Relaxed structures: Fm-3m NaI(100) on I4/mmm Li2CN2(213)

4 cells of NaI(100) on 2 of Li2CN2(213), with [01-1] along [3-3-1]; the film is strained by +1.8% and −2.0% in the plane and +0.3% along its normal. The learned potential PET-MAD placed the film on the substrate, for up to three pairs of terminations. DFT then relaxed up to 6 Å on each side of the interface, with the rest of the substrate held and the rest of the film rigid, and the same atoms of each slab alone.

The interface (26 C, 24 I, 52 Li, 52 N and 24 Na atoms), relaxed in r2SCAN+rVV10:
178
Lattice="-3.7595 8.0232 0 -10.1284 0 0 0 0 50.4" pbc="T T F"
N -8.11 3.147 7.029
N -3.046 3.147 7.029
Li -11.769 4.473 7.175
Li -6.705 4.473 7.175
C -9.196 3.245 7.545
C -4.132 3.245 7.545
Li -6.765 2.143 7.923
Li -1.701 2.143 7.923
N -10.312 3.351 8.086
N -5.248 3.351 8.086
N -11.872 6.058 8.375
N -6.808 6.058 8.375
Li -10.494 7.344 8.737
Li -5.43 7.344 8.737
C -12.939 6.221 8.937
C -7.875 6.221 8.937
Li -10.409 4.945 9.281
Li -5.345 4.945 9.281
N -8.95 6.385 9.515
N -3.886 6.385 9.515
N -6.786 1.079 9.658
N -1.722 1.079 9.658
Li -10.35 2.509 9.934
Li -5.286 2.509 9.934
C -7.829 1.257 10.283
C -2.765 1.257 10.283
Li -5.29 0.033 10.674
Li -0.226 0.033 10.674
N -8.869 1.434 10.902
N -3.805 1.434 10.902
N -10.527 4.144 11.174
N -5.462 4.144 11.174
Li -9.066 5.577 11.385
Li -4.002 5.577 11.385
C -11.585 4.336 11.757
C -6.521 4.336 11.757
Li -9.046 3.111 12.092
Li -3.981 3.111 12.092
N -7.584 4.527 12.338
N -2.519 4.527 12.338
N -9.223 7.265 12.557
N -4.159 7.265 12.557
Li -9.056 0.649 12.802
Li -3.991 0.649 12.802
C -10.283 7.437 13.157
C -5.219 7.437 13.157
Li -12.815 6.202 13.512
Li -7.751 6.202 13.512
N -11.343 7.609 13.757
N -6.279 7.609 13.757
N -9.223 2.323 13.976
N -4.159 2.323 13.976
Li -7.751 3.731 14.221
Li -2.687 3.731 14.221
C -10.283 2.496 14.576
C -5.219 2.496 14.576
Li -7.751 1.26 14.931
Li -2.687 1.26 14.931
N -11.343 2.668 15.176
N -6.279 2.668 15.176
N -7.918 5.405 15.395
N -2.854 5.405 15.395
Li -11.511 6.813 15.641
Li -6.446 6.813 15.641
C -8.978 5.578 15.995
C -3.914 5.578 15.995
Li -11.511 4.342 16.35
Li -6.446 4.342 16.35
N -10.038 5.75 16.596
N -4.974 5.75 16.596
N -7.918 0.464 16.814
N -2.854 0.464 16.814
Li -6.446 1.872 17.06
Li -1.382 1.872 17.06
C -8.978 0.636 17.414
C -3.914 0.636 17.414
Li -10.206 7.424 17.769
Li -5.142 7.424 17.769
N -10.038 0.809 18.015
N -4.974 0.809 18.015
N -11.678 3.546 18.233
N -6.614 3.546 18.233
Li -10.206 4.954 18.479
Li -5.142 4.954 18.479
C -7.674 3.719 18.834
C -2.609 3.719 18.834
Li -10.206 2.483 19.188
Li -5.142 2.483 19.188
N -8.734 3.891 19.434
N -3.669 3.891 19.434
N -10.352 6.63 19.643
N -5.303 6.626 19.65
Li -5.143 0.032 19.902
Li -0.094 0.02 19.892
C -11.423 6.819 20.212
C -6.365 6.829 20.233
Li -8.874 5.583 20.585
Li -3.816 5.575 20.591
N -12.491 7.008 20.785
N -7.425 7.031 20.816
N -10.397 1.697 21.092
N -5.302 1.706 21.108
Li -8.911 3.113 21.31
Li -3.798 3.088 21.33
C -6.357 1.896 21.703
C -1.285 1.856 21.757
Li -8.86 0.63 21.989
Li -3.836 0.624 22.076
N -7.421 2.083 22.293
N -2.312 2.016 22.423
N -9.01 4.777 22.458
N -3.883 4.761 22.473
Li -12.572 6.188 22.671
Li -7.555 6.197 22.669
C -4.999 4.926 22.973
C -10.079 4.953 23.046
Li -7.5 3.81 23.275
Li -2.393 3.802 23.339
N -6.104 5.093 23.454
N -11.14 5.136 23.621
N -12.657 7.825 23.827
N -7.662 7.74 23.93
Li -2.314 0.873 24.119
Li -7.553 1.176 24.091
C -4.99 0.031 24.425
C -13.76 7.805 24.378
Li -11.13 6.795 24.748
Li -6.173 6.524 24.814
N -6.062 0.329 24.921
N -4.712 7.787 24.936
I -9.176 2.542 26.819
Na -6.227 1.29 27.104
I -5.167 4.434 27.157
Na -4.08 7.539 27.228
I -3.292 0.425 27.546
Na -2.138 3.367 27.528
Na -8.198 5.436 27.549
I -11.267 6.307 27.512
Na -5.142 4.429 30.417
I -6.304 1.438 30.508
Na -9.266 2.394 30.497
I -4.042 7.451 30.539
Na -3.302 0.41 30.624
I -2.13 3.415 30.62
I -8.17 5.393 30.619
Na -11.176 6.466 30.621
I -3.282 0.413 33.772
Na -6.284 1.416 33.772
I -9.286 2.419 33.772
Na -2.16 3.422 33.772
I -5.162 4.425 33.772
Na -8.164 5.428 33.772
I -11.166 6.431 33.772
Na -4.039 7.433 33.772
Na -3.282 0.413 36.972
I -6.284 1.416 36.972
Na -9.286 2.419 36.972
I -2.16 3.422 36.972
Na -5.162 4.425 36.972
I -8.164 5.428 36.972
Na -11.166 6.431 36.972
I -4.039 7.433 36.972
I -3.276 0.411 40.132
I -9.28 2.417 40.132
I -5.156 4.423 40.132
I -11.16 6.428 40.132
Na -6.269 1.42 40.198
Na -2.144 3.426 40.198
Na -8.149 5.432 40.198
Na -4.024 7.438 40.198
Na -3.271 0.415 43.233
Na -9.275 2.421 43.233
Na -5.151 4.426 43.233
Na -11.155 6.432 43.233
I -6.274 1.415 43.413
I -2.15 3.42 43.413
I -8.154 5.426 43.413
I -4.029 7.432 43.413

The strained slab of Fm-3m NaI(100) alone (24 I and 24 Na atoms), relaxed in r2SCAN+rVV10:
48
Lattice="-3.7595 8.0232 0 -10.1284 0 0 0 0 30.24" pbc="T T F"
I -3.269 0.412 7.085
I -9.274 2.414 7.091
I -5.15 4.422 7.081
I -11.152 6.427 7.09
Na -6.272 1.421 7.26
Na -2.146 3.423 7.261
Na -8.148 5.429 7.253
Na -4.026 7.432 7.26
Na -3.265 0.425 10.289
Na -9.273 2.432 10.287
Na -5.156 4.427 10.284
Na -11.16 6.437 10.291
I -6.272 1.417 10.359
I -2.153 3.425 10.357
I -8.156 5.426 10.356
I -4.037 7.436 10.358
I -3.28 0.416 13.518
Na -6.282 1.419 13.518
I -9.284 2.422 13.518
Na -2.158 3.425 13.518
I -5.16 4.427 13.518
Na -8.162 5.43 13.518
I -11.164 6.433 13.518
Na -4.037 7.436 13.518
Na -3.28 0.416 16.718
I -6.282 1.419 16.718
Na -9.284 2.422 16.718
I -2.158 3.425 16.718
Na -5.16 4.427 16.718
I -8.162 5.43 16.718
Na -11.164 6.433 16.718
I -4.037 7.436 16.718
I -3.274 0.414 19.878
Na -6.267 1.423 19.944
I -9.278 2.42 19.878
Na -2.143 3.429 19.944
I -5.154 4.425 19.878
Na -8.147 5.435 19.944
I -11.158 6.431 19.878
Na -4.022 7.44 19.944
Na -3.269 0.418 22.979
Na -9.273 2.423 22.979
Na -5.149 4.429 22.979
Na -11.153 6.435 22.979
I -6.272 1.417 23.159
I -2.148 3.423 23.159
I -8.152 5.429 23.159
I -4.027 7.435 23.159
